Relaxed structures from a DFT study of interstitial Na at the Si core of the basal 90° Shockley partial in SiC (P63mc)

They can include metastable forms and reference structures, such as a clean host or a free molecule. Learned potentials proposed many of the starting structures, and made any amorphous part.

The defect in the dipole's cell (C448NaSi448, charge -1), relaxed in r2SCAN:
897
Lattice="19.5527 -20.1928 -1.5565 17.7566 20.1928 1.5522 0 0 12.3107" pbc="T T T"
Si 8.975 -2.385 -0.185
C 8.891 -5.503 -0.063
C 17.585 -17.964 -0.013
Si 19.376 -17.338 -0.006
C 19.459 -15.447 -0.01
Si 15.945 -14.793 -0.009
Si 21.246 -14.825 -0.012
C 15.975 -12.902 -0.011
C 21.288 -12.92 -0.012
Si 14.21 -12.276 -0.01
Si 19.516 -12.288 -0.011
Si 24.855 -12.31 -0.02
C 14.206 -10.401 -0.012
C 19.522 -10.395 -0.011
C 24.867 -10.397 -0.016
Si 12.431 -9.79 -0.013
Si 17.743 -9.766 -0.011
Si 23.084 -9.756 -0.013
Si 28.434 -9.763 -0.018
C 12.411 -7.916 -0.019
C 17.719 -7.872 -0.011
C 23.075 -7.845 -0.012
C 28.446 -7.832 -0.012
Si 8.884 -7.352 -0.035
Si 14.171 -7.283 -0.012
Si 19.488 -7.241 -0.01
Si 24.856 -7.201 -0.012
Si 30.241 -7.214 -0.018
C 14.129 -5.405 -0.009
C 19.433 -5.35 -0.008
C 24.825 -5.288 -0.007
C 30.277 -5.297 -0.021
Si 10.645 -4.886 -0.019
Si 5.412 -4.81 -0.021
Si 15.873 -4.748 -0.007
Si 21.196 -4.706 -0.01
Si 32.115 -4.727 -0.012
Si 26.614 -4.633 0.023
C 10.653 -3.056 -0.009
C 5.495 -2.925 -0.019
C 15.771 -2.857 0.001
C 21.078 -2.809 -0.011
C 32.264 -2.827 -0.011
Si 13.986 -2.253 0.003
Si 3.795 -2.235 0.01
Si 19.258 -2.196 -0.006
Si 30.539 -2.21 -0.023
Si 24.609 -2.108 0.017
C 13.78 -0.366 0.027
C 19.044 -0.31 -0.001
C 36.023 -0.306 -0.005
C 26.538 -2.697 0.085
C 4.058 -0.344 0.071
Si 5.934 0.247 0.124
Si 11.987 0.23 0.071
Si 27.025 0.623 0.436
Si 9.403 0.206 1.201
C 8.074 -3.027 1.363
Si 24.997 0.548 1.432
C 8.966 2.096 1.413
C 20.237 -17.979 1.533
C 22.123 -15.465 1.53
C 16.809 -15.431 1.528
Si 18.587 -14.811 1.527
Si 23.922 -14.85 1.523
C 13.328 -12.881 1.529
C 18.628 -12.912 1.528
C 23.957 -12.937 1.521
Si 16.861 -12.282 1.528
Si 22.182 -12.296 1.525
C 11.55 -10.409 1.527
C 16.861 -10.397 1.527
C 22.192 -10.393 1.526
C 27.541 -10.409 1.52
Si 9.774 -9.806 1.525
Si 15.086 -9.777 1.528
Si 20.409 -9.761 1.527
Si 25.761 -9.755 1.523
C 9.765 -7.942 1.512
C 15.062 -7.893 1.526
C 20.39 -7.861 1.528
C 25.763 -7.831 1.527
Si 11.53 -7.325 1.526
Si 16.823 -7.256 1.529
Si 22.166 -7.226 1.527
Si 27.552 -7.191 1.531
C 6.259 -5.455 1.516
C 11.509 -5.464 1.529
C 16.77 -5.371 1.531
C 22.116 -5.33 1.529
C 27.558 -5.266 1.542
Si 8.031 -4.876 1.457
Si 13.241 -4.786 1.529
Si 18.523 -4.726 1.531
Si 23.889 -4.677 1.532
Si 29.391 -4.662 1.528
C 2.896 -2.871 1.542
C 13.166 -2.896 1.541
C 18.407 -2.832 1.534
C 23.762 -2.781 1.539
C 29.467 -2.751 1.519
Si 6.375 -2.356 1.526
Si 11.395 -2.31 1.526
Si 16.605 -2.216 1.541
Si 21.924 -2.171 1.534
Si 33.163 -2.177 1.544
C 21.675 -0.288 1.535
C 33.387 -0.287 1.509
Si 19.878 0.332 1.543
Si 35.18 0.339 1.527
C 19.711 2.224 1.543
Si 5.181 2.797 1.542
Si 10.748 2.758 1.516
Si 16.146 2.822 1.546
Si 21.454 2.87 1.543
Si 31.866 2.899 1.539
C 5.251 4.699 1.536
C 10.687 4.66 1.53
C 16.064 4.713 1.543
C 21.39 4.754 1.547
C 31.925 4.783 1.544
Si 7.056 5.308 1.509
Si 12.467 5.315 1.539
Si 17.834 5.356 1.544
Si 28.424 5.46 1.55
C 7.08 7.23 1.526
C 12.444 7.226 1.54
C 17.797 7.251 1.544
C 23.117 7.288 1.549
C 28.427 7.324 1.545
Si 10.655 7.852 1.537
Si 16.013 7.868 1.543
Si 21.34 7.89 1.546
C 10.659 9.77 1.54
C 16.009 9.763 1.543
C 21.329 9.767 1.543
C 26.644 9.778 1.54
Si 14.232 10.397 1.543
Si 19.559 10.397 1.543
Si 24.868 10.385 1.541
C 14.257 12.303 1.545
C 19.575 12.287 1.544
C 24.867 12.252 1.535
Si 16.046 12.926 1.545
Si 21.35 12.9 1.542
C 16.105 14.82 1.548
C 21.393 14.781 1.543
Si 17.901 15.449 1.549
C 11.153 -0.421 1.592
C 1.35 -0.316 1.551
C 16.384 -0.33 1.559
Si 3.157 0.306 1.569
Si 14.564 0.285 1.583
Si 29.965 0.427 1.553
C 3.357 2.195 1.551
C 14.376 2.178 1.55
C 30.086 2.301 1.556
C 24.882 2.405 1.559
Si 26.641 3.017 1.62
C 26.656 4.862 1.579
Si 23.141 5.411 1.554
Si 26.652 7.917 1.551
C 18.018 17.344 1.555
Si 16.275 17.995 1.552
Si 27.623 -2.111 1.656
C 28.119 -0.211 1.738
C 6.748 -0.521 1.759
C 8.279 -0.527 2.473
Si 8.81 -2.356 2.906
Si 8.884 -7.339 3.046
C 8.88 -5.479 3.02
Si 10.619 -4.831 3.049
Si 24.663 -2.117 3.048
C 30.827 -0.251 3.026
C 24.379 -0.235 3.019
Si 7.941 2.721 2.972
C 7.955 4.643 3.026
C 17.578 -17.965 3.066
Si 19.368 -17.341 3.067
C 19.455 -15.447 3.068
Si 15.951 -14.786 3.067
Si 21.244 -14.822 3.067
C 15.98 -12.898 3.068
C 21.287 -12.919 3.064
Si 14.212 -12.279 3.07
Si 19.515 -12.288 3.067
Si 24.857 -12.312 3.058
C 14.208 -10.405 3.067
C 19.521 -10.394 3.066
C 24.868 -10.398 3.062
Si 12.434 -9.795 3.065
Si 17.742 -9.767 3.067
Si 23.084 -9.757 3.065
Si 28.434 -9.763 3.061
C 12.418 -7.927 3.06
C 17.719 -7.873 3.067
C 23.075 -7.845 3.066
C 28.445 -7.834 3.069
Si 14.173 -7.284 3.063
Si 19.487 -7.242 3.067
Si 24.857 -7.202 3.067
Si 30.238 -7.21 3.071
C 14.131 -5.407 3.064
C 19.432 -5.351 3.07
C 24.828 -5.291 3.067
C 30.269 -5.291 3.078
Si 5.413 -4.817 3.065
Si 15.872 -4.746 3.07
Si 21.195 -4.707 3.069
Si 32.095 -4.703 3.072
Si 26.617 -4.633 3.078
C 5.501 -2.94 3.073
C 10.576 -2.937 3.056
C 15.767 -2.853 3.077
C 21.072 -2.814 3.071
C 32.193 -2.806 3.074
C 26.556 -2.699 3.093
Si 3.791 -2.245 3.081
Si 13.977 -2.247 3.085
Si 19.255 -2.197 3.075
Si 30.422 -2.112 3.072
C 13.694 -0.366 3.14
C 3.977 -0.35 3.11
C 19.034 -0.313 3.075
C 36.013 -0.302 3.079
Si 5.767 0.244 3.145
Si 0.514 0.326 3.097
Si 17.237 0.313 3.086
Si 22.526 0.365 3.061
Si 32.575 0.365 3.052
C 6.069 2.133 3.067
C 11.658 2.12 3.086
C 17.061 2.206 3.083
C 22.337 2.252 3.086
C 32.712 2.257 3.075
Si 2.488 2.83 3.091
Si 13.447 2.782 3.089
Si 18.815 2.846 3.08
Si 24.051 2.944 3.112
Si 34.492 2.874 3.079
Si 29.271 3 3.094
C 13.374 4.681 3.08
C 18.736 4.733 3.082
C 24.023 4.812 3.106
C 29.299 4.852 3.084
Si 9.757 5.278 3.064
Si 15.154 5.335 3.083
Si 20.496 5.377 3.085
Si 31.074 5.437 3.084
Si 25.777 5.452 3.114
C 9.759 7.207 3.075
C 15.122 7.238 3.082
C 20.461 7.265 3.084
C 25.768 7.317 3.095
Si 7.979 7.862 3.068
Si 13.333 7.858 3.081
Si 18.682 7.879 3.083
Si 23.993 7.907 3.089
Si 29.313 7.919 3.084
C 13.334 9.764 3.082
C 18.673 9.765 3.082
C 23.984 9.773 3.081
Si 11.555 10.414 3.08
Si 16.9 10.398 3.082
Si 22.212 10.392 3.082
C 11.575 12.336 3.084
C 16.923 12.295 3.084
C 22.219 12.272 3.08
Si 13.375 12.939 3.086
Si 18.703 12.918 3.084
Si 23.992 12.87 3.074
C 13.428 14.836 3.09
C 18.76 14.807 3.087
Si 20.545 15.429 3.085
Si 15.238 15.46 3.089
C 15.358 17.357 3.095
Si 18.921 17.982 3.095
Si 11.817 0.22 3.187
C 27.515 2.385 3.152
Si 27.876 0.576 3.457
Si 8.339 0.215 4.295
C 8.06 -3.006 4.496
Si 29.967 0.539 4.478
C 8.796 2.082 4.503
C 20.233 -17.976 4.606
Si 22.04 -17.356 4.612
C 22.122 -15.462 4.603
C 16.807 -15.435 4.607
Si 23.92 -14.851 4.596
Si 18.588 -14.809 4.608
C 13.325 -12.891 4.609
C 18.627 -12.912 4.606
C 23.957 -12.937 4.597
Si 16.861 -12.282 4.607
Si 22.181 -12.296 4.602
C 11.551 -10.41 4.604
C 16.861 -10.397 4.606
C 22.192 -10.394 4.604
C 27.54 -10.41 4.597
Si 9.775 -9.808 4.6
Si 15.086 -9.775 4.605
Si 20.409 -9.761 4.605
Si 25.761 -9.755 4.601
C 9.766 -7.944 4.584
C 15.061 -7.891 4.604
C 20.391 -7.859 4.606
C 25.763 -7.831 4.605
Si 11.529 -7.322 4.59
Si 16.822 -7.257 4.606
Si 22.168 -7.223 4.606
Si 27.548 -7.185 4.609
C 6.26 -5.462 4.597
C 11.507 -5.458 4.582
C 16.769 -5.371 4.608
C 22.121 -5.324 4.607
C 27.539 -5.251 4.62
Si 8.023 -4.867 4.556
Si 13.247 -4.798 4.603
Si 18.522 -4.726 4.609
Si 23.899 -4.67 4.605
Si 29.345 -4.614 4.606
C 2.9 -2.866 4.622
C 13.181 -2.918 4.613
C 18.404 -2.833 4.612
C 23.8 -2.766 4.599
C 29.342 -2.638 4.6
Si 11.415 -2.364 4.626
Si 6.38 -2.296 4.608
Si 16.605 -2.216 4.616
Si 21.937 -2.171 4.604
Si 33.137 -2.173 4.609
C 1.369 -0.317 4.642
C 16.397 -0.33 4.624
C 21.675 -0.293 4.586
C 33.367 -0.283 4.608
Si 14.589 0.287 4.64
Si 19.876 0.329 4.605
Si 35.168 0.341 4.62
Si 25.103 0.398 4.609
C 3.37 2.191 4.635
C 14.391 2.181 4.623
C 19.708 2.222 4.619
C 24.944 2.293 4.635
C 30.139 2.39 4.62
Si 10.678 2.685 4.598
Si 5.202 2.785 4.63
Si 16.153 2.825 4.622
Si 21.449 2.87 4.622
Si 31.893 2.938 4.62
C 10.654 4.62 4.61
C 5.258 4.689 4.615
C 16.068 4.715 4.62
C 21.387 4.755 4.624
C 31.94 4.809 4.62
Si 7.063 5.293 4.587
Si 12.45 5.295 4.616
Si 17.836 5.358 4.621
Si 23.134 5.421 4.632
Si 28.426 5.45 4.635
C 7.083 7.222 4.604
C 12.436 7.214 4.618
C 17.798 7.252 4.621
C 23.112 7.295 4.627
C 28.427 7.318 4.625
Si 10.653 7.852 4.614
Si 16.013 7.869 4.62
Si 21.338 7.893 4.624
Si 26.653 7.917 4.63
C 10.659 9.77 4.617
C 16.009 9.763 4.621
C 21.328 9.769 4.621
C 26.644 9.777 4.618
Si 14.232 10.4 4.621
Si 19.558 10.397 4.621
Si 24.87 10.387 4.618
C 14.258 12.305 4.624
C 19.574 12.286 4.622
C 24.868 12.256 4.612
Si 16.046 12.927 4.624
Si 21.349 12.899 4.62
C 16.105 14.82 4.628
C 21.393 14.779 4.621
Si 17.901 15.451 4.628
C 18.018 17.348 4.635
Si 16.271 17.997 4.635
Si 27.382 -2.06 4.676
C 6.595 -0.401 4.688
Si 3.184 0.301 4.666
Si 26.659 2.978 4.68
C 26.659 4.838 4.653
C 11.023 -0.534 4.836
C 26.882 -0.228 4.8
C 9.482 -0.554 5.513
Si 8.975 -2.385 5.971
C 17.583 -17.964 6.14
Si 19.375 -17.339 6.148
C 19.458 -15.447 6.145
Si 15.943 -14.795 6.146
Si 21.245 -14.826 6.143
C 15.974 -12.903 6.145
C 21.288 -12.92 6.143
Si 14.21 -12.276 6.145
Si 19.516 -12.289 6.144
Si 24.855 -12.311 6.135
C 14.206 -10.401 6.143
C 19.521 -10.395 6.144
C 24.866 -10.398 6.139
Si 12.431 -9.79 6.142
Si 17.743 -9.766 6.144
Si 23.084 -9.756 6.142
Si 28.434 -9.765 6.137
C 12.411 -7.916 6.137
C 17.719 -7.873 6.144
C 23.075 -7.844 6.144
C 28.445 -7.836 6.142
Si 8.884 -7.352 6.121
Si 14.171 -7.283 6.143
Si 19.487 -7.241 6.145
Si 24.857 -7.2 6.144
Si 30.238 -7.21 6.136
C 8.891 -5.503 6.092
C 14.129 -5.406 6.146
C 19.431 -5.351 6.146
C 24.828 -5.286 6.149
C 30.265 -5.294 6.131
Si 10.645 -4.886 6.136
Si 5.412 -4.81 6.134
Si 15.872 -4.748 6.148
Si 21.194 -4.707 6.144
Si 32.087 -4.692 6.142
C 10.653 -3.056 6.146
C 5.496 -2.925 6.137
C 21.072 -2.812 6.141
C 32.169 -2.786 6.138
Si 19.255 -2.197 6.148
Si 30.379 -2.109 6.124
C 24.221 -0.258 6.106
C 36.022 -0.306 6.148
C 30.643 -0.218 6.08
Si 22.476 0.354 6.131
Si 32.506 0.375 6.128
C 11.684 2.122 6.142
Si 7.95 2.722 6.09
C 7.958 4.645 6.125
Si 9.758 5.282 6.144
Si 7.979 7.861 6.146
Si 26.618 -4.622 6.177
C 15.77 -2.857 6.156
C 26.563 -2.69 6.235
Si 13.986 -2.253 6.158
Si 3.796 -2.235 6.166
Si 24.634 -2.112 6.164
C 13.78 -0.366 6.183
C 4.059 -0.344 6.226
C 19.041 -0.312 6.154
Si 11.987 0.23 6.226
Si 0.506 0.326 6.165
Si 17.23 0.312 6.167
C 6.101 2.142 6.183
C 17.058 2.205 6.163
C 22.334 2.25 6.155
C 32.7 2.255 6.155
C 27.51 2.354 6.231
Si 13.459 2.795 6.153
Si 18.814 2.843 6.16
Si 24.055 2.938 6.159
Si 34.482 2.865 6.155
Si 29.269 2.951 6.177
C 13.38 4.688 6.155
C 18.735 4.731 6.16
C 24.023 4.807 6.162
C 29.291 4.822 6.17
Si 15.156 5.338 6.157
Si 20.495 5.375 6.162
Si 25.781 5.445 6.186
Si 31.064 5.42 6.161
C 9.76 7.209 6.151
C 15.123 7.239 6.158
C 20.461 7.264 6.162
C 25.768 7.312 6.17
Si 13.333 7.857 6.156
Si 18.682 7.879 6.161
Si 23.993 7.906 6.165
Si 29.313 7.919 6.161
C 13.335 9.762 6.157
C 18.673 9.765 6.16
C 23.984 9.772 6.158
Si 11.557 10.411 6.157
Si 16.9 10.397 6.16
Si 22.212 10.392 6.159
C 11.578 12.329 6.159
C 16.924 12.295 6.162
C 22.219 12.271 6.158
Si 13.374 12.945 6.162
Si 18.704 12.918 6.161
Si 23.993 12.867 6.153
C 13.424 14.845 6.166
C 18.761 14.807 6.164
Si 20.545 15.431 6.163
Si 15.233 15.464 6.166
C 15.343 17.362 6.169
Si 18.924 17.982 6.176
Si 5.935 0.247 6.279
Si 27.16 0.538 6.534
Si 9.403 0.206 7.357
C 8.074 -3.027 7.518
Si 8.032 -4.876 7.613
Si 25.066 0.533 7.562
C 8.966 2.096 7.568
C 20.237 -17.979 7.687
C 22.123 -15.465 7.684
C 16.81 -15.43 7.683
Si 18.588 -14.811 7.682
Si 23.922 -14.85 7.678
C 13.328 -12.881 7.685
C 18.628 -12.912 7.683
C 23.958 -12.938 7.676
Si 16.861 -12.282 7.682
Si 22.182 -12.296 7.68
C 11.55 -10.409 7.682
C 16.861 -10.397 7.682
C 22.192 -10.394 7.681
C 27.54 -10.411 7.676
Si 9.774 -9.806 7.68
Si 15.086 -9.777 7.683
Si 20.409 -9.762 7.682
Si 25.76 -9.757 7.678
C 9.765 -7.942 7.667
C 15.062 -7.893 7.681
C 20.389 -7.862 7.683
C 25.762 -7.834 7.682
Si 11.53 -7.325 7.681
Si 16.823 -7.257 7.684
Si 22.164 -7.228 7.682
Si 27.551 -7.196 7.684
C 6.259 -5.455 7.671
C 11.509 -5.464 7.684
C 16.769 -5.371 7.686
C 22.113 -5.332 7.683
C 27.558 -5.276 7.693
Si 13.242 -4.787 7.685
Si 18.523 -4.727 7.686
Si 23.884 -4.68 7.683
Si 29.389 -4.665 7.684
C 2.896 -2.871 7.696
C 13.166 -2.896 7.697
C 18.406 -2.833 7.689
C 23.75 -2.785 7.676
C 29.453 -2.765 7.686
Si 6.376 -2.356 7.681
Si 11.395 -2.31 7.681
Si 16.605 -2.216 7.697
Si 21.919 -2.173 7.681
Si 33.134 -2.176 7.677
Si 27.658 -2.092 7.742
C 11.153 -0.421 7.747
C 1.351 -0.316 7.705
C 16.383 -0.331 7.714
C 21.674 -0.29 7.683
C 33.379 -0.286 7.65
Si 3.157 0.306 7.724
Si 14.563 0.285 7.738
Si 19.878 0.331 7.694
Si 35.174 0.338 7.674
Si 29.931 0.402 7.676
C 3.357 2.195 7.706
C 14.375 2.178 7.705
C 19.712 2.224 7.697
C 30.082 2.292 7.712
C 24.901 2.387 7.711
Si 5.181 2.797 7.697
Si 10.748 2.758 7.671
Si 16.145 2.822 7.701
Si 21.455 2.869 7.695
Si 31.859 2.894 7.694
C 5.251 4.699 7.691
C 10.687 4.66 7.685
C 16.063 4.713 7.698
C 21.39 4.754 7.701
C 26.662 4.846 7.733
C 31.923 4.78 7.7
Si 7.056 5.308 7.664
Si 12.467 5.314 7.694
Si 17.833 5.356 7.699
Si 23.142 5.409 7.707
Si 28.424 5.457 7.703
C 7.08 7.23 7.681
C 12.444 7.225 7.696
C 17.797 7.251 7.699
C 23.116 7.287 7.704
C 28.426 7.323 7.7
Si 10.655 7.851 7.692
Si 16.012 7.869 7.698
Si 21.34 7.89 7.701
Si 26.652 7.917 7.705
C 10.659 9.769 7.695
C 16.008 9.763 7.699
C 21.329 9.767 7.698
C 26.645 9.778 7.695
Si 14.231 10.399 7.698
Si 19.559 10.397 7.699
Si 24.869 10.385 7.696
C 14.256 12.305 7.699
C 19.576 12.286 7.699
C 24.867 12.252 7.691
Si 16.045 12.927 7.7
Si 21.35 12.9 7.697
C 16.104 14.82 7.702
C 21.394 14.781 7.698
Si 17.899 15.449 7.703
C 18.014 17.344 7.709
Si 16.268 17.995 7.706
Si 26.657 2.99 7.764
C 6.748 -0.521 7.914
C 28.155 -0.241 7.902
C 8.279 -0.527 8.628
Si 8.81 -2.356 9.061
C 30.844 -0.253 9.148
Si 7.941 2.721 9.128
C 17.582 -17.964 9.22
Si 19.371 -17.341 9.221
C 19.457 -15.446 9.223
Si 15.956 -14.782 9.222
Si 21.245 -14.821 9.222
C 15.982 -12.896 9.224
C 21.287 -12.919 9.22
Si 14.212 -12.278 9.225
Si 19.515 -12.288 9.222
Si 24.857 -12.313 9.213
C 14.208 -10.404 9.223
C 19.521 -10.394 9.222
C 24.867 -10.399 9.218
Si 12.434 -9.795 9.22
Si 17.742 -9.767 9.222
Si 23.083 -9.759 9.22
Si 28.434 -9.764 9.216
C 12.418 -7.926 9.215
C 17.718 -7.873 9.222
C 23.072 -7.848 9.221
C 28.446 -7.837 9.223
Si 8.884 -7.339 9.201
Si 14.173 -7.284 9.219
Si 19.487 -7.242 9.222
Si 24.853 -7.207 9.221
Si 30.241 -7.216 9.223
C 8.88 -5.479 9.175
C 14.132 -5.407 9.219
C 19.431 -5.352 9.225
C 24.82 -5.299 9.22
C 30.274 -5.306 9.228
Si 5.413 -4.817 9.22
Si 10.619 -4.831 9.205
Si 15.872 -4.746 9.226
Si 21.194 -4.708 9.223
Si 26.607 -4.652 9.212
Si 32.098 -4.706 9.224
C 5.5 -2.94 9.228
C 10.576 -2.937 9.212
C 15.767 -2.853 9.233
C 21.071 -2.815 9.223
C 32.204 -2.809 9.228
C 26.506 -2.723 9.164
Si 3.79 -2.245 9.235
Si 13.977 -2.247 9.241
Si 19.255 -2.197 9.229
Si 24.63 -2.117 9.177
Si 30.432 -2.126 9.219
C 19.033 -0.313 9.227
C 36.013 -0.302 9.227
C 24.376 -0.235 9.153
Si 0.513 0.326 9.248
Si 17.237 0.313 9.241
Si 22.528 0.365 9.202
Si 32.588 0.363 9.195
C 6.069 2.133 9.222
C 11.658 2.12 9.241
C 17.061 2.206 9.237
C 22.338 2.251 9.236
C 32.715 2.256 9.23
Si 2.488 2.83 9.246
Si 13.447 2.782 9.245
Si 18.814 2.845 9.234
Si 34.494 2.875 9.233
Si 29.273 3.002 9.241
C 7.955 4.643 9.181
C 13.374 4.681 9.236
C 18.736 4.733 9.237
C 29.299 4.853 9.239
Si 9.757 5.277 9.22
Si 15.154 5.334 9.238
Si 20.495 5.377 9.238
Si 31.074 5.437 9.238
C 9.76 7.207 9.23
C 15.122 7.237 9.237
C 20.461 7.265 9.239
C 25.769 7.314 9.248
Si 7.978 7.861 9.224
Si 13.333 7.857 9.236
Si 18.682 7.879 9.238
Si 23.993 7.906 9.242
Si 29.313 7.919 9.239
C 13.334 9.763 9.237
C 18.673 9.765 9.237
C 23.984 9.772 9.236
Si 11.556 10.414 9.234
Si 16.9 10.398 9.237
Si 22.212 10.392 9.237
C 11.575 12.335 9.235
C 16.923 12.295 9.238
C 22.219 12.271 9.236
Si 13.372 12.946 9.235
Si 18.704 12.918 9.238
Si 23.992 12.87 9.229
C 13.421 14.845 9.236
C 18.76 14.806 9.241
Si 20.545 15.429 9.239
Si 15.231 15.463 9.24
C 15.342 17.361 9.241
Si 18.921 17.982 9.248
C 13.694 -0.366 9.296
C 3.977 -0.35 9.265
Si 5.767 0.244 9.3
Si 11.817 0.22 9.342
C 27.522 2.372 9.315
Si 24.054 2.939 9.255
C 24.024 4.808 9.256
Si 25.778 5.447 9.262
Si 27.875 0.56 9.613
Si 8.338 0.215 10.45
Si 30.055 0.584 10.584
C 9.766 -7.944 10.74
Si 11.529 -7.322 10.745
C 11.507 -5.458 10.737
Si 8.023 -4.867 10.711
C 8.059 -3.006 10.651
C 29.409 -2.691 10.749
Si 33.169 -2.177 10.747
Si 27.187 -2.134 10.74
C 21.672 -0.291 10.734
Si 25.067 0.408 10.749
C 8.795 2.082 10.658
Si 7.063 5.293 10.742
C 20.234 -17.976 10.762
Si 22.041 -17.356 10.768
C 22.122 -15.462 10.759
C 16.81 -15.432 10.762
Si 23.92 -14.851 10.752
Si 18.59 -14.808 10.764
C 13.325 -12.89 10.764
C 18.628 -12.911 10.762
C 23.957 -12.937 10.753
Si 16.862 -12.28 10.763
Si 22.181 -12.296 10.758
C 11.551 -10.41 10.76
C 16.861 -10.396 10.762
C 22.191 -10.394 10.759
C 27.54 -10.41 10.753
Si 9.775 -9.808 10.755
Si 15.086 -9.775 10.761
Si 20.409 -9.761 10.761
Si 25.761 -9.755 10.757
C 15.061 -7.89 10.759
C 20.391 -7.859 10.761
C 25.762 -7.831 10.76
Si 16.823 -7.256 10.761
Si 22.167 -7.224 10.761
Si 27.549 -7.185 10.761
C 6.26 -5.462 10.752
C 16.769 -5.371 10.764
C 22.12 -5.325 10.762
C 27.54 -5.245 10.769
Si 13.248 -4.798 10.759
Si 18.523 -4.725 10.764
Si 23.896 -4.673 10.759
Si 29.361 -4.627 10.753
C 2.899 -2.866 10.776
C 13.181 -2.918 10.769
C 18.406 -2.833 10.768
C 23.795 -2.765 10.75
Si 11.415 -2.364 10.781
Si 6.379 -2.296 10.764
Si 16.607 -2.216 10.772
Si 21.933 -2.17 10.757
C 6.594 -0.401 10.843
C 1.367 -0.317 10.796
C 16.398 -0.33 10.779
C 33.381 -0.285 10.757
Si 3.183 0.301 10.821
Si 14.589 0.287 10.796
Si 19.875 0.33 10.757
Si 35.178 0.341 10.771
C 3.37 2.191 10.789
C 14.391 2.181 10.779
C 19.707 2.222 10.772
C 24.933 2.299 10.789
C 30.151 2.412 10.773
Si 10.678 2.684 10.753
Si 5.202 2.785 10.785
Si 16.154 2.825 10.777
Si 21.448 2.87 10.773
Si 31.909 2.949 10.776
Si 26.65 2.984 10.828
C 10.654 4.619 10.765
C 5.258 4.689 10.771
C 16.069 4.715 10.775
C 21.387 4.755 10.777
C 26.657 4.841 10.805
C 31.945 4.815 10.776
Si 12.45 5.295 10.772
Si 17.836 5.358 10.776
Si 23.134 5.421 10.783
Si 28.425 5.45 10.788
C 7.083 7.222 10.759
C 12.436 7.214 10.773
C 17.799 7.252 10.777
C 23.113 7.294 10.781
C 28.427 7.318 10.78
Si 10.653 7.852 10.769
Si 16.014 7.869 10.775
Si 21.338 7.893 10.778
Si 26.652 7.916 10.783
C 10.66 9.77 10.772
C 16.009 9.763 10.775
C 21.328 9.769 10.776
C 26.644 9.776 10.772
Si 14.232 10.4 10.774
Si 19.558 10.397 10.776
Si 24.87 10.386 10.773
C 14.257 12.305 10.774
C 19.574 12.286 10.777
C 24.868 12.256 10.768
Si 16.046 12.927 10.776
Si 21.349 12.899 10.775
C 16.105 14.82 10.777
C 21.393 14.779 10.776
Si 17.9 15.451 10.78
C 18.017 17.348 10.785
Si 16.271 17.996 10.779
C 26.821 -0.228 10.947
C 11.023 -0.534 10.991
C 9.482 -0.554 11.668
Na 28.675 -0.9 12.003
C 30.724 -0.224 12.243
Si 7.95 2.722 12.245
C 24.2 -0.254 12.262
Si 0.507 0.327 12.321
Si 17.232 0.312 12.322
Si 22.459 0.357 12.284
Si 32.543 0.378 12.288
C 6.101 2.142 12.338
C 11.685 2.122 12.297
C 17.059 2.205 12.318
C 22.325 2.252 12.309
C 32.711 2.259 12.311
Si 13.46 2.795 12.309
Si 18.815 2.843 12.315
Si 24.042 2.947 12.311
Si 34.491 2.869 12.312
Si 29.266 2.954 12.335
C 7.958 4.645 12.281
C 13.38 4.688 12.311
C 18.736 4.731 12.316
C 24.02 4.812 12.316
C 29.289 4.822 12.325
Si 9.758 5.282 12.3
Si 15.157 5.338 12.312
Si 20.496 5.375 12.317
Si 31.065 5.422 12.316
Si 25.778 5.45 12.338
C 9.761 7.21 12.307
C 15.124 7.239 12.314
C 20.462 7.264 12.317
C 25.768 7.315 12.324
Si 7.979 7.861 12.301
Si 13.334 7.857 12.311
Si 18.682 7.879 12.316
Si 23.992 7.907 12.32
Si 29.313 7.92 12.317
C 13.336 9.762 12.312
C 18.673 9.765 12.315
C 23.984 9.773 12.313
Si 11.557 10.409 12.312
Si 16.9 10.397 12.315
Si 22.212 10.392 12.314
C 11.58 12.326 12.314
C 16.923 12.295 12.316
C 22.219 12.271 12.313
Si 13.377 12.937 12.314
Si 18.703 12.918 12.316
Si 23.993 12.867 12.308
C 13.432 14.834 12.314
C 18.76 14.808 12.318
Si 20.545 15.431 12.318
Si 15.24 15.46 12.317
C 15.362 17.358 12.318
Si 18.923 17.982 12.329
C 27.492 2.38 12.389
